Relaxed structures from a DFT study of AlMeCl2 adsorbed on hydroxylated anatase TiO2(001), with 4.7 terminal OH per nm²

They can include metastable forms and reference structures, such as a clean host or a free molecule. Learned potentials proposed many of the starting structures, and made any amorphous part.

A slab (AlCCl2H15O78Ti36), relaxed in r2SCAN+rVV10 with the first 63 atoms held:
133
Lattice="11.3252 0 0 0 11.3252 0 0 0 33" pbc="T T F"
H 8.209 0.358 5
H 1.219 0.565 5.51
H 5.074 3.08 5.616
O 7.602 0.597 5.709
H 11.316 2.146 5.725
O 0.296 0.587 5.818
O 3.492 0.589 5.821
H 3.692 1.567 5.768
H 7.426 2.144 5.76
O 11.254 3.138 5.788
O 4.137 3.077 5.883
O 7.269 3.125 5.881
O 0.017 5.879 6.621
O 3.733 5.895 6.627
O 7.56 5.909 6.598
O 11.28 9.149 6.622
O 3.805 9.166 6.598
O 7.571 9.197 6.658
Ti 11.31 4.165 7.205
Ti 3.755 10.856 7.22
Ti 7.536 10.867 7.233
Ti 3.772 4.221 7.28
Ti 7.527 4.213 7.252
Ti 11.322 10.812 7.269
Ti -0.001 7.499 7.414
Ti 3.772 7.538 7.405
Ti 7.549 7.511 7.417
O 9.453 11.131 7.65
O 5.666 11.151 7.643
O 1.909 3.917 7.657
O 9.411 4.004 7.693
O 5.644 4.198 7.778
O 5.663 7.532 7.775
O 9.434 7.519 7.785
O 1.884 7.566 7.78
O 1.871 10.9 7.752
O 3.765 3.738 9.233
O 7.541 3.722 9.218
O 11.323 3.737 9.187
O 7.551 11.246 9.197
O 11.315 11.25 9.237
O 3.781 11.277 9.204
O 3.774 7.502 9.328
O 7.546 7.479 9.333
O 11.324 7.494 9.337
Ti 1.874 3.714 9.639
Ti 9.431 3.734 9.633
Ti 5.655 11.305 9.639
Ti 9.438 11.298 9.65
Ti 5.659 3.75 9.663
Ti 1.887 7.501 9.727
Ti 5.658 7.518 9.728
Ti 9.437 7.51 9.728
Ti 1.89 11.271 9.658
O 1.877 1.839 10.058
O 5.665 1.846 10.059
O 9.434 1.844 10.06
O 1.883 5.615 10.093
O 5.657 5.631 10.125
O 9.435 5.617 10.103
O 1.894 9.389 10.119
O 5.66 9.404 10.093
O 9.427 9.398 10.096
O 1.868 11.285 11.648
O 5.666 11.294 11.63
O 9.435 11.293 11.636
O 1.883 3.714 11.672
O 5.656 3.722 11.691
O 9.428 3.72 11.679
O 1.885 7.503 11.684
O 5.656 7.523 11.685
O 9.431 7.512 11.681
Ti 1.872 9.405 12.037
Ti 5.665 9.417 12.027
Ti 9.432 9.414 12.03
Ti 1.862 1.849 12.096
Ti 5.674 1.854 12.095
Ti 9.433 1.864 12.099
Ti 1.873 5.597 12.111
Ti 5.667 5.607 12.118
Ti 9.434 5.603 12.121
O 3.768 9.394 12.43
O 7.546 9.379 12.428
O 11.318 9.364 12.436
O 3.77 1.785 12.519
O 7.548 1.801 12.534
O 11.313 1.814 12.536
O 3.771 5.599 12.541
O 11.324 5.584 12.546
O 7.542 5.593 12.552
O 1.894 5.932 14.037
O 5.646 5.933 14.047
O 9.434 5.941 14.034
O 1.886 9.467 13.993
O 5.654 9.457 13.98
O 9.429 9.474 13.983
O 1.887 1.682 14.06
O 5.654 1.701 14.059
O 9.426 1.718 14.085
Ti 3.768 9.427 14.33
Ti 7.546 9.41 14.348
Ti 11.317 9.41 14.356
Ti 3.768 1.432 14.464
Ti 7.55 1.436 14.532
Ti 11.309 1.439 14.539
Ti 3.771 6.109 14.48
Ti 7.551 6.083 14.526
Ti 11.319 6.08 14.526
O 3.762 7.784 15.109
O 7.541 7.807 15.14
O 11.323 7.803 15.143
O 3.796 11.111 15.087
O 7.52 11.101 15.117
O 11.317 11.098 15.109
H 3.81 3.502 15.923
O 0.01 5.014 15.9
O 3.778 4.955 15.899
O 7.549 5.017 15.903
O 3.781 2.477 16.035
O 0.046 2.455 16.054
O 7.496 2.452 16.061
H 0.014 4.029 16.069
H 7.548 4.033 16.061
H 0.524 2.049 16.809
H 3.471 5.105 16.814
H 7.099 2.081 16.863
H 5.747 0.545 17.576
Al 3.655 2.004 17.813
Cl 1.925 0.713 17.897
C 5.349 1.211 18.351
H 6.089 1.989 18.574
Cl 3.149 3.901 18.717
H 5.267 0.61 19.259

A slab (AlCCl2H15O78Ti36), relaxed in r2SCAN+rVV10 with the first 63 atoms held:
133
Lattice="11.3252 0 0 0 11.3252 0 0 0 33" pbc="T T F"
H 8.209 0.358 5
H 1.219 0.565 5.51
H 5.074 3.08 5.616
O 7.602 0.597 5.709
H 11.316 2.146 5.725
O 0.296 0.587 5.818
O 3.492 0.589 5.821
H 3.692 1.567 5.768
H 7.426 2.144 5.76
O 11.254 3.138 5.788
O 4.137 3.077 5.883
O 7.269 3.125 5.881
O 0.017 5.879 6.621
O 3.733 5.895 6.627
O 7.56 5.909 6.598
O 11.28 9.149 6.622
O 3.805 9.166 6.598
O 7.571 9.197 6.658
Ti 11.31 4.165 7.205
Ti 3.755 10.856 7.22
Ti 7.536 10.867 7.233
Ti 3.772 4.221 7.28
Ti 7.527 4.213 7.252
Ti 11.322 10.812 7.269
Ti -0.001 7.499 7.414
Ti 3.772 7.538 7.405
Ti 7.549 7.511 7.417
O 9.453 11.131 7.65
O 5.666 11.151 7.643
O 1.909 3.917 7.657
O 9.411 4.004 7.693
O 5.644 4.198 7.778
O 5.663 7.532 7.775
O 9.434 7.519 7.785
O 1.884 7.566 7.78
O 1.871 10.9 7.752
O 3.765 3.738 9.233
O 7.541 3.722 9.218
O 11.323 3.737 9.187
O 7.551 11.246 9.197
O 11.315 11.25 9.237
O 3.781 11.277 9.204
O 3.774 7.502 9.328
O 7.546 7.479 9.333
O 11.324 7.494 9.337
Ti 1.874 3.714 9.639
Ti 9.431 3.734 9.633
Ti 5.655 11.305 9.639
Ti 9.438 11.298 9.65
Ti 5.659 3.75 9.663
Ti 1.887 7.501 9.727
Ti 5.658 7.518 9.728
Ti 9.437 7.51 9.728
Ti 1.89 11.271 9.658
O 1.877 1.839 10.058
O 5.665 1.846 10.059
O 9.434 1.844 10.06
O 1.883 5.615 10.093
O 5.657 5.631 10.125
O 9.435 5.617 10.103
O 1.894 9.389 10.119
O 5.66 9.404 10.093
O 9.427 9.398 10.096
O 1.887 11.29 11.646
O 5.656 11.289 11.614
O 9.429 11.295 11.634
O 1.863 3.72 11.671
O 5.666 3.727 11.693
O 9.442 3.727 11.679
O 1.901 7.507 11.692
O 5.649 7.521 11.693
O 9.429 7.515 11.685
Ti 1.894 9.405 12.038
Ti 5.656 9.413 12.032
Ti 9.422 9.414 12.027
Ti 1.891 1.843 12.104
Ti 5.656 1.839 12.089
Ti 9.424 1.861 12.095
Ti 1.899 5.589 12.106
Ti 5.661 5.597 12.127
Ti 9.422 5.598 12.111
O 3.771 9.437 12.44
O 7.543 9.407 12.428
O 11.321 9.42 12.424
O 3.768 1.849 12.528
O 7.551 1.824 12.511
O 11.311 1.82 12.546
O 3.771 5.611 12.546
O 0.002 5.651 12.525
O 7.548 5.624 12.557
O 5.671 1.488 13.999
O 1.876 9.431 13.992
O 5.658 9.414 13.986
O 9.437 9.419 13.978
O 1.881 1.616 14.051
O 9.411 1.675 14.078
O 1.876 5.821 14.064
O 5.65 5.83 14.085
O 9.459 5.845 14.054
Ti 11.319 9.434 14.325
Ti 3.772 9.422 14.362
Ti 7.542 9.383 14.353
Ti 3.78 1.409 14.516
Ti 7.544 1.378 14.49
Ti 11.322 1.435 14.502
Ti 0.002 6.097 14.467
Ti 3.781 6.065 14.532
Ti 7.556 6.048 14.551
O 3.749 7.746 15.103
O 0.002 7.759 15.071
O 7.558 7.761 15.138
O 7.565 11.04 15.129
O 11.299 11.093 15.11
O 3.761 11.039 15.163
O 3.926 2.485 15.892
O 7.304 2.47 15.95
O 0.017 2.598 15.909
H 0.001 4.071 15.946
H 3.833 3.478 16.02
H 7.578 4.03 16.045
O 3.72 5.021 16.02
O 7.617 5.022 15.963
O 11.313 5.09 16.051
H 6.446 2.39 16.394
H 3.202 5.374 16.785
H 11.304 2.463 16.878
H 9.953 7.752 17.597
Al 11.297 5.604 17.833
H 8.883 6.396 17.959
Cl 1.961 6.444 18.1
C 9.855 6.839 18.192
Cl 11.209 3.649 18.771
H 9.839 7.14 19.242

A slab (AlCCl2H15O78Ti36), relaxed in r2SCAN+rVV10 with the first 63 atoms held:
133
Lattice="11.3252 0 0 0 11.3252 0 0 0 33" pbc="T T F"
H 8.209 0.358 5
H 1.219 0.565 5.51
H 5.074 3.08 5.616
O 7.602 0.597 5.709
H 11.316 2.146 5.725
O 0.296 0.587 5.818
O 3.492 0.589 5.821
H 3.692 1.567 5.768
H 7.426 2.144 5.76
O 11.254 3.138 5.788
O 4.137 3.077 5.883
O 7.269 3.125 5.881
O 0.017 5.879 6.621
O 3.733 5.895 6.627
O 7.56 5.909 6.598
O 11.28 9.149 6.622
O 3.805 9.166 6.598
O 7.571 9.197 6.658
Ti 11.31 4.165 7.205
Ti 3.755 10.856 7.22
Ti 7.536 10.867 7.233
Ti 3.772 4.221 7.28
Ti 7.527 4.213 7.252
Ti 11.322 10.812 7.269
Ti -0.001 7.499 7.414
Ti 3.772 7.538 7.405
Ti 7.549 7.511 7.417
O 9.453 11.131 7.65
O 5.666 11.151 7.643
O 1.909 3.917 7.657
O 9.411 4.004 7.693
O 5.644 4.198 7.778
O 5.663 7.532 7.775
O 9.434 7.519 7.785
O 1.884 7.566 7.78
O 1.871 10.9 7.752
O 3.765 3.738 9.233
O 7.541 3.722 9.218
O 11.323 3.737 9.187
O 7.551 11.246 9.197
O 11.315 11.25 9.237
O 3.781 11.277 9.204
O 3.774 7.502 9.328
O 7.546 7.479 9.333
O 11.324 7.494 9.337
Ti 1.874 3.714 9.639
Ti 9.431 3.734 9.633
Ti 5.655 11.305 9.639
Ti 9.438 11.298 9.65
Ti 5.659 3.75 9.663
Ti 1.887 7.501 9.727
Ti 5.658 7.518 9.728
Ti 9.437 7.51 9.728
Ti 1.89 11.271 9.658
O 1.877 1.839 10.058
O 5.665 1.846 10.059
O 9.434 1.844 10.06
O 1.883 5.615 10.093
O 5.657 5.631 10.125
O 9.435 5.617 10.103
O 1.894 9.389 10.119
O 5.66 9.404 10.093
O 9.427 9.398 10.096
O 1.884 11.282 11.641
O 5.657 11.299 11.624
O 9.439 11.293 11.633
O 1.873 3.72 11.672
O 5.672 3.728 11.692
O 9.425 3.727 11.679
O 1.897 7.5 11.691
O 5.644 7.527 11.692
O 9.438 7.514 11.685
Ti 1.889 9.401 12.041
Ti 5.65 9.419 12.028
Ti 9.444 9.414 12.027
Ti 1.883 1.839 12.095
Ti 5.648 1.847 12.104
Ti 9.443 1.859 12.094
Ti 1.884 5.588 12.118
Ti 5.643 5.6 12.114
Ti 9.445 5.597 12.111
O 0 9.391 12.431
O 3.773 9.437 12.439
O 7.547 9.428 12.422
O 3.769 1.845 12.531
O 7.554 1.823 12.54
O 11.314 1.823 12.515
O 3.772 5.611 12.546
O 7.54 5.657 12.53
O 11.321 5.615 12.552
O 1.865 1.546 14.022
O 5.662 1.594 14.042
O 1.886 9.394 13.995
O 5.667 9.448 13.983
O 9.432 9.423 13.979
O 9.45 1.657 14.068
O 1.894 5.826 14.074
O 5.666 5.836 14.074
O 9.411 5.845 14.054
Ti 7.548 9.438 14.324
Ti 0 9.371 14.352
Ti 3.773 9.424 14.362
Ti 3.761 1.414 14.522
Ti 7.543 1.431 14.497
Ti 11.317 1.376 14.499
Ti 11.315 6.038 14.543
Ti 3.761 6.069 14.535
Ti 7.542 6.103 14.469
O 3.8 7.75 15.108
O 7.54 7.765 15.073
O 11.308 7.752 15.137
O 11.321 11.039 15.121
O 7.572 11.091 15.118
O 3.764 11.04 15.162
O 3.689 2.482 15.903
O 7.518 2.6 15.898
H 7.533 4.071 15.939
O 11.267 4.999 15.945
O 0.108 2.437 16
H 3.737 3.477 16.028
H 11.281 4.007 16.042
O 3.818 5.028 16.024
O 7.555 5.09 16.05
H 0.808 2.237 16.636
H 4.341 5.371 16.788
H 7.613 2.463 16.863
H 8.862 7.796 17.607
Al 7.602 5.593 17.833
H 9.988 6.467 17.89
Cl 5.592 6.363 18.157
C 9.012 6.87 18.17
Cl 7.793 3.639 18.758
H 9.058 7.141 19.227

A slab (AlCCl2H15O78Ti36), relaxed in r2SCAN+rVV10 with the first 63 atoms held:
133
Lattice="11.3252 0 0 0 11.3252 0 0 0 33" pbc="T T F"
H 8.209 0.358 5
H 1.219 0.565 5.51
H 5.074 3.08 5.616
O 7.602 0.597 5.709
H 11.316 2.146 5.725
O 0.296 0.587 5.818
O 3.492 0.589 5.821
H 3.692 1.567 5.768
H 7.426 2.144 5.76
O 11.254 3.138 5.788
O 4.137 3.077 5.883
O 7.269 3.125 5.881
O 0.017 5.879 6.621
O 3.733 5.895 6.627
O 7.56 5.909 6.598
O 11.28 9.149 6.622
O 3.805 9.166 6.598
O 7.571 9.197 6.658
Ti 11.31 4.165 7.205
Ti 3.755 10.856 7.22
Ti 7.536 10.867 7.233
Ti 3.772 4.221 7.28
Ti 7.527 4.213 7.252
Ti 11.322 10.812 7.269
Ti -0.001 7.499 7.414
Ti 3.772 7.538 7.405
Ti 7.549 7.511 7.417
O 9.453 11.131 7.65
O 5.666 11.151 7.643
O 1.909 3.917 7.657
O 9.411 4.004 7.693
O 5.644 4.198 7.778
O 5.663 7.532 7.775
O 9.434 7.519 7.785
O 1.884 7.566 7.78
O 1.871 10.9 7.752
O 3.765 3.738 9.233
O 7.541 3.722 9.218
O 11.323 3.737 9.187
O 7.551 11.246 9.197
O 11.315 11.25 9.237
O 3.781 11.277 9.204
O 3.774 7.502 9.328
O 7.546 7.479 9.333
O 11.324 7.494 9.337
Ti 1.874 3.714 9.639
Ti 9.431 3.734 9.633
Ti 5.655 11.305 9.639
Ti 9.438 11.298 9.65
Ti 5.659 3.75 9.663
Ti 1.887 7.501 9.727
Ti 5.658 7.518 9.728
Ti 9.437 7.51 9.728
Ti 1.89 11.271 9.658
O 1.877 1.839 10.058
O 5.665 1.846 10.059
O 9.434 1.844 10.06
O 1.883 5.615 10.093
O 5.657 5.631 10.125
O 9.435 5.617 10.103
O 1.894 9.389 10.119
O 5.66 9.404 10.093
O 9.427 9.398 10.096
O 5.652 11.28 11.606
O 1.924 3.725 11.652
O 5.666 3.718 11.695
O 9.371 3.732 11.658
O 1.89 7.504 11.677
O 5.651 7.528 11.7
O 9.434 7.512 11.672
O 1.827 11.285 11.671
O 9.486 11.287 11.658
Ti 5.659 9.413 12.042
Ti 9.463 9.414 12.048
Ti 5.652 1.826 12.081
Ti 1.883 1.87 12.093
Ti 9.424 1.885 12.08
Ti 1.91 5.602 12.091
Ti 5.661 5.587 12.117
Ti 9.403 5.61 12.099
Ti 1.853 9.408 12.055
O 7.565 9.411 12.446
O 3.765 1.803 12.505
O 7.548 1.77 12.49
O 11.307 1.921 12.487
O 11.323 5.524 12.502
O 3.781 5.611 12.527
O 7.534 5.621 12.546
O 11.322 9.306 12.503
O 3.752 9.436 12.454
O 5.666 1.493 13.989
O 1.895 5.947 14.011
O 9.437 5.961 14.008
O 1.854 9.324 14.041
O 9.465 9.301 14.031
O 5.66 9.501 13.991
O 1.881 1.835 14.056
O 9.402 1.895 14.078
O 5.645 5.809 14.084
Ti 11.323 5.923 14.426
Ti 3.767 9.445 14.357
Ti 7.555 9.408 14.355
Ti 7.552 1.433 14.47
Ti 3.771 1.457 14.499
Ti 11.31 1.584 14.456
Ti 3.787 6.1 14.503
Ti 7.547 6.078 14.536
Ti 0 9.38 14.465
O 11.282 11.203 14.664
O 3.822 7.773 15.1
O 7.486 7.787 15.148
O 3.675 11.089 15.12
O 7.66 11.088 15.087
O 11.323 7.598 15.293
O 0.003 4.762 15.712
O 4.01 2.515 15.896
O 7.185 2.515 15.916
O 7.644 5.037 15.935
H 3.847 3.498 16.012
H 7.548 4.047 16.015
O 3.649 5.044 15.989
H 0.004 3.822 16.08
O 11.324 2.311 16.172
H 6.253 2.507 16.198
H 3.067 5.406 16.687
H 0.132 1.825 16.991
Al 11.296 7.586 17.124
Cl 0.139 9.8 17.072
H 8.788 7.437 17.543
H 9.551 5.886 17.861
Cl 1.84 6.834 17.881
C 9.679 6.965 17.965
H 9.699 7.194 19.035
